Relaxed structures from a DFT study of (CH3)2NNH2 adsorbed on W(110)

They can include metastable forms and reference structures, such as a clean host or a free molecule. Learned potentials proposed many of the starting structures, and made any amorphous part.

A slab (C2H8N2W64), relaxed in rev-vdW-DF2 with the first 32 atoms held:
76
Lattice="10.9878 0 0 -3.6626 10.3594 0 0 0 25" pbc="T T F"
W 0 0 6
W 2.747 0 6
W 5.494 0 6
W 8.241 0 6
W -0.916 2.59 6
W 1.831 2.59 6
W 4.578 2.59 6
W 7.325 2.59 6
W -1.831 5.18 6
W 0.916 5.18 6
W 3.663 5.18 6
W 6.41 5.18 6
W -2.747 7.769 6
W 0 7.769 6
W 2.747 7.769 6
W 5.494 7.769 6
W 0.916 1.295 8.243
W 3.663 1.295 8.243
W 6.41 1.295 8.243
W 9.156 1.295 8.243
W 0 3.885 8.243
W 2.747 3.885 8.243
W 5.494 3.885 8.243
W 8.241 3.885 8.243
W -0.916 6.475 8.243
W 1.831 6.475 8.243
W 4.578 6.475 8.243
W 7.325 6.475 8.243
W -1.831 9.064 8.243
W 0.916 9.064 8.243
W 3.663 9.064 8.243
W 6.41 9.064 8.243
W 2.736 0.009 10.493
W 5.49 0.001 10.486
W 8.233 0 10.487
W 10.98 0.007 10.496
W -0.909 2.578 10.497
W 1.84 2.591 10.485
W 4.581 2.59 10.487
W 7.338 2.58 10.494
W 0.918 5.184 10.484
W 3.663 5.18 10.492
W 6.41 5.176 10.487
W 9.155 5.181 10.478
W -2.746 7.768 10.48
W 0 7.772 10.487
W 2.746 7.77 10.491
W 5.493 7.766 10.484
W 0.014 3.935 12.612
W 8.255 3.9 12.65
W 6.399 9.028 12.618
W 3.647 9.051 12.649
W 0.936 1.275 12.734
W 3.657 1.301 12.662
W 6.414 1.287 12.659
W 9.135 1.304 12.745
W 2.755 3.897 12.66
W 5.499 3.879 12.659
W -0.92 6.485 12.66
W 1.834 6.479 12.668
W 4.574 6.467 12.665
W 7.33 6.466 12.657
W -1.841 9.051 12.653
W 0.907 9.069 12.661
N 0.288 1.466 14.902
N 9.814 1.214 15.035
H 6.547 9.488 15.139
H 0.469 2.441 15.179
H 9.383 3.246 15.443
H 0.803 0.852 15.553
H 4.918 10.001 15.683
C 5.983 10.259 15.696
H 8.128 2.08 15.935
C 9.21 2.26 15.899
H 6.357 10.303 16.736
H 9.641 2.215 16.916

A slab (C2H8N2W64), relaxed in rev-vdW-DF2 with the first 32 atoms held:
76
Lattice="10.9878 0 0 -3.6626 10.3594 0 0 0 25" pbc="T T F"
W 0 0 6
W 2.747 0 6
W 5.494 0 6
W 8.241 0 6
W -0.916 2.59 6
W 1.831 2.59 6
W 4.578 2.59 6
W 7.325 2.59 6
W -1.831 5.18 6
W 0.916 5.18 6
W 3.663 5.18 6
W 6.41 5.18 6
W -2.747 7.769 6
W 0 7.769 6
W 2.747 7.769 6
W 5.494 7.769 6
W 0.916 1.295 8.243
W 3.663 1.295 8.243
W 6.41 1.295 8.243
W 9.156 1.295 8.243
W 0 3.885 8.243
W 2.747 3.885 8.243
W 5.494 3.885 8.243
W 8.241 3.885 8.243
W -0.916 6.475 8.243
W 1.831 6.475 8.243
W 4.578 6.475 8.243
W 7.325 6.475 8.243
W -1.831 9.064 8.243
W 0.916 9.064 8.243
W 3.663 9.064 8.243
W 6.41 9.064 8.243
W 2.746 0 10.484
W 8.24 0 10.486
W 10.976 0.009 10.498
W -0.915 2.591 10.486
W 1.833 2.589 10.488
W 4.579 2.591 10.487
W 7.338 2.58 10.492
W -1.831 5.184 10.483
W 0.915 5.18 10.489
W 3.663 5.179 10.494
W 6.409 5.178 10.487
W -2.747 7.77 10.484
W 0 7.77 10.489
W 2.746 7.77 10.489
W 5.495 7.768 10.488
W 1.827 10.358 10.483
W 6.395 1.286 12.643
W 0.002 3.903 12.644
W 8.244 3.901 12.643
W -1.825 9.06 12.646
W 3.646 9.056 12.644
W 0.927 1.302 12.655
W 3.668 1.297 12.655
W 2.752 3.889 12.661
W 5.497 3.883 12.662
W -0.917 6.476 12.662
W 1.831 6.475 12.666
W 4.576 6.468 12.661
W 7.326 6.468 12.655
W 0.914 9.066 12.662
W 6.407 9.051 12.654
W 9.158 1.293 12.764
H 0.773 1.025 15.011
H 6.652 9.302 15.017
N 9.044 1.363 15.1
H 8.1 1.013 15.315
H 9.024 2.369 15.321
C 0.273 1.304 15.984
C 6.225 9.675 15.992
N 9.93 0.756 16.096
H 0.253 2.4 16.06
H 5.194 9.307 16.083
H 0.895 0.89 16.789
H 6.842 9.246 16.793

A slab (C2H8N2W64), relaxed in rev-vdW-DF2 with the first 32 atoms held:
76
Lattice="10.9878 0 0 -3.6626 10.3594 0 0 0 25" pbc="T T F"
W 0 0 6
W 2.747 0 6
W 5.494 0 6
W 8.241 0 6
W -0.916 2.59 6
W 1.831 2.59 6
W 4.578 2.59 6
W 7.325 2.59 6
W -1.831 5.18 6
W 0.916 5.18 6
W 3.663 5.18 6
W 6.41 5.18 6
W -2.747 7.769 6
W 0 7.769 6
W 2.747 7.769 6
W 5.494 7.769 6
W 0.916 1.295 8.243
W 3.663 1.295 8.243
W 6.41 1.295 8.243
W 9.156 1.295 8.243
W 0 3.885 8.243
W 2.747 3.885 8.243
W 5.494 3.885 8.243
W 8.241 3.885 8.243
W -0.916 6.475 8.243
W 1.831 6.475 8.243
W 4.578 6.475 8.243
W 7.325 6.475 8.243
W -1.831 9.064 8.243
W 0.916 9.064 8.243
W 3.663 9.064 8.243
W 6.41 9.064 8.243
W 2.75 0.005 10.483
W 5.494 0.001 10.49
W 8.236 0.004 10.48
W -0.915 2.589 10.482
W 1.832 2.59 10.491
W 4.579 2.591 10.493
W 7.324 2.59 10.492
W 0.921 5.176 10.48
W 3.663 5.18 10.492
W 6.409 5.179 10.49
W 9.144 5.179 10.486
W -0.006 7.781 10.488
W 2.746 7.769 10.482
W 5.497 7.759 10.488
W 8.239 7.768 10.493
W -3.65 10.357 10.491
W -0.872 6.436 12.604
W 4.581 6.478 12.65
W 6.365 9.094 12.612
W 0.912 1.289 12.657
W 3.659 1.289 12.662
W 6.406 1.297 12.659
W 9.151 1.304 12.661
W 0.006 3.873 12.66
W 2.748 3.881 12.659
W 5.498 3.891 12.666
W 8.243 3.89 12.652
W 1.839 6.473 12.664
W 0.912 9.058 12.653
W 3.651 9.066 12.656
W 7.358 6.518 12.755
W -1.869 9.024 12.753
N -2.187 8.361 14.933
N 7.829 7.224 15.079
H 6.216 8.6 15.237
H -1.268 8.026 15.257
H -1.614 5.814 15.419
H -2.478 9.12 15.568
H 5.884 6.952 15.816
C 6.641 7.746 15.79
C 8.454 6.167 15.91
H 7.752 5.324 15.957
H 6.91 8.054 16.819
H 8.668 6.544 16.927
